Relaxed surfaces of Ni3Pt7 (C2/m)

Miller indices refer to the conventional cell with roughly a = 14.0 Å, b = 3.8 Å, c = 5.5 Å, beta = 102.0°. A slab's termination, or an adsorbate's site, needn't be the most stable one. Unless it was free, the lattice is the bulk crystal's, which may come from another functional.

A (11-2) slab (15 Ni and 35 Pt atoms, net moment 26.2 μB), relaxed in r2SCAN:
50
Lattice="7.1816 0 0 3.1462 8.8723 0 0 0 23.1895" pbc="T T F"
Pt 6.189 1.203 7.115
Pt 7.693 5.67 7.137
Pt 1.609 0.254 7.188
Pt 3.622 2.026 7.222
Ni 8.229 2.959 7.199
Pt 5.645 3.864 7.185
Pt 3.054 4.738 7.181
Ni 5.144 6.518 7.237
Pt 9.764 7.38 7.163
Ni 7.239 8.307 7.201
Ni 3.058 0.612 9.347
Ni 5.096 2.404 9.344
Pt 7.669 1.508 9.388
Pt 2.625 3.263 9.448
Pt 7.24 4.197 9.356
Ni 9.261 5.961 9.369
Pt 6.687 6.854 9.387
Pt 4.095 7.697 9.418
Pt 8.703 8.647 9.357
Pt 4.646 5.027 9.489
Pt 4.552 0.979 11.538
Pt 6.569 2.755 11.528
Ni 7.135 0.064 11.595
Pt 1.961 1.804 11.61
Ni 4.089 3.597 11.609
Pt 8.708 4.5 11.595
Ni 6.145 5.403 11.581
Pt 8.273 7.196 11.579
Pt 3.665 6.245 11.662
Pt 5.683 8.021 11.652
Pt 5.588 3.973 13.7
Pt 7.61 5.737 13.741
Pt 1.532 0.353 13.832
Pt 6.139 1.302 13.771
Pt 3.547 2.146 13.803
Ni 8.155 3.039 13.821
Pt 2.995 4.803 13.834
Ni 5.138 6.596 13.845
Pt 9.747 7.492 13.801
Ni 7.177 8.388 13.843
Ni 2.995 0.693 15.989
Pt 7.652 1.62 16.027
Ni 5.091 2.482 15.952
Pt 7.18 4.262 16.008
Pt 4.589 5.136 16.005
Ni 9.187 6.041 15.991
Pt 6.612 6.974 15.967
Pt 8.625 8.746 16.002
Pt 2.541 3.33 16.053
Pt 4.045 7.796 16.075

A (510) slab (15 Ni and 35 Pt atoms, net moment 25.5 μB), relaxed in r2SCAN:
50
Lattice="5.4092 0 0 -1.4337 11.7709 0 0 0 23.2395" pbc="T T F"
Ni 1.287 0.761 7.212
Pt 3.964 0.761 7.184
Pt -0.113 3.119 7.202
Pt 2.613 3.087 7.164
Pt 1.253 5.495 7.204
Ni 3.977 5.473 7.239
Pt 2.635 7.806 7.154
Pt -0.042 7.864 7.23
Ni 1.247 10.157 7.217
Pt 4.005 10.195 7.213
Ni -0.149 9.375 9.347
Pt 1.136 11.701 9.337
Pt 5.276 0.016 9.431
Ni 3.976 2.324 9.414
Pt 2.668 4.621 9.407
Ni 1.247 7.016 9.354
Pt 3.976 7.031 9.437
Pt 2.528 9.383 9.412
Pt 1.269 2.329 9.466
Pt -0.038 4.703 9.514
Pt 1.127 8.536 11.508
Pt 2.678 1.475 11.603
Ni -0.154 6.232 11.581
Pt 2.511 6.229 11.576
Pt 3.84 8.625 11.636
Pt -0.163 10.935 11.62
Ni 2.542 10.935 11.62
Pt -0.019 1.563 11.732
Ni 1.262 3.868 11.659
Pt 4.006 3.87 11.663
Pt 1.146 5.396 13.725
Pt 3.989 0.716 13.828
Pt 2.541 3.069 13.802
Pt 3.849 5.478 13.832
Pt -0.161 7.77 13.773
Ni 2.541 7.776 13.825
Pt 1.241 10.083 13.809
Ni 1.257 0.724 13.892
Ni -0.139 3.084 13.886
Pt 3.948 10.17 13.903
Pt 1.15 2.235 16.009
Pt -0.145 4.605 16.035
Ni 2.54 4.627 16
Pt 1.221 6.981 16.037
Ni -0.179 9.339 16.027
Pt 1.078 11.676 16.026
Ni 3.836 11.713 16.023
Pt 3.883 2.293 16.085
Pt 3.904 7.012 16.075
Pt 2.553 9.339 16.056

A (310) slab (12 Ni and 28 Pt atoms, net moment 19.8 μB), relaxed in r2SCAN:
40
Lattice="5.4092 0 0 -1.4337 8.8993 0 0 0 25.3525" pbc="T T F"
Pt 0.016 2.002 7.298
Ni 2.627 1.919 7.368
Pt 2.608 8.635 7.711
Pt -0.089 8.645 7.764
Pt 1.253 6.44 8.265
Ni 3.952 6.424 8.305
Pt 2.59 4.128 8.674
Pt -0.143 4.213 8.741
Ni 1.274 1.874 9.484
Pt 3.94 1.892 9.512
Ni 1.242 8.438 10.037
Pt 3.969 8.478 10.117
Pt 2.658 6.123 10.607
Pt -0.047 6.229 10.692
Pt 1.263 3.915 11.193
Ni 3.971 3.911 11.174
Pt 2.563 1.553 11.735
Pt -0.124 1.673 11.829
Ni -0.151 8.234 12.381
Pt 2.518 8.235 12.378
Ni 1.259 5.958 12.972
Pt 4 5.957 12.974
Pt 2.666 3.62 13.523
Pt -0.022 3.74 13.617
Pt 1.279 1.378 14.16
Ni 3.98 1.382 14.179
Pt 1.155 7.963 14.66
Pt 3.859 8.069 14.746
Pt 2.548 5.714 15.236
Ni -0.134 5.754 15.316
Pt 4.011 3.401 15.84
Ni 1.268 3.418 15.868
Pt 2.685 1.08 16.611
Pt -0.048 1.165 16.678
Ni 2.565 7.768 17.048
Pt -0.145 7.752 17.087
Pt 1.197 5.547 17.589
Pt 3.909 5.557 17.642
Ni -0.086 3.374 17.984
Pt 2.526 3.291 18.054

A (11-1) slab (12 Ni and 28 Pt atoms, net moment 19.8 μB), relaxed in r2SCAN with the first 15 atoms held:
40
Lattice="6.6407 0 0 -2.2851 6.8083 0 0 0 26.399" pbc="T T F"
Pt 4.434 2.041 10.883
Pt 2.061 6.105 11.119
Pt 2.192 3.414 11.506
Ni 2.171 0.68 11.789
Pt -0.134 4.753 12.072
Pt -0.003 2.063 12.459
Pt 4.265 6.127 12.695
Ni 4.367 3.541 13.05
Pt 4.375 0.849 13.349
Ni 2.097 4.967 13.647
Pt 2.199 2.38 14.002
Pt -0.174 6.444 14.238
Pt -0.043 3.754 14.625
Ni -0.063 1.019 14.908
Pt 4.272 5.093 15.191
Pt 2.177 0.083 7.23
Ni -0.128 4.314 7.627
Pt -0.091 1.696 7.815
Pt 4.262 5.774 8.027
Pt 4.403 3.125 8.377
Ni 4.394 0.372 8.613
Pt 2.138 4.478 8.856
Pt 2.228 1.803 9.268
Pt -0.109 5.841 9.635
Ni -0.013 3.206 9.92
Pt -0.037 0.516 10.256
Ni 4.337 4.611 10.542
Pt 4.416 2.421 15.569
Pt 2.079 6.497 15.795
Ni 2.108 3.918 16.136
Pt 2.108 1.216 16.39
Ni -0.118 5.293 16.763
Pt -0.106 2.588 17.2
Pt 4.294 6.771 17.481
Pt 4.399 4.087 17.824
Ni 4.379 1.358 17.999
Pt 2.161 5.423 18.291
Pt 2.208 2.764 18.574
Pt 2.304 0.082 18.782
Ni 0.029 4.343 18.936
